Relaxed surfaces of Ta3C2B (Cmcm)

Miller indices refer to the conventional cell with roughly a = 3.2 Å, b = 26.7 Å, c = 3.1 Å. A slab's termination, or an adsorbate's site, needn't be the most stable one. Unless it was free, the lattice is the bulk crystal's, which may come from another functional.

A (010) slab (2 B, 4 C and 6 Ta atoms), relaxed in r2SCAN:
12
Lattice="3.1406 0 0 0 3.1833 0 0 0 26.1287" pbc="T T F"
C 2.355 0 7.452
Ta 0.785 1.592 7.585
C 0.785 1.592 9.597
Ta 2.355 0 9.737
Ta 0.785 1.592 11.776
B 2.355 0 12.571
B 0.785 0 13.558
Ta 2.355 1.592 14.353
Ta 0.785 0 16.391
C 2.355 1.592 16.532
Ta 2.355 1.592 18.543
C 0.785 0 18.677
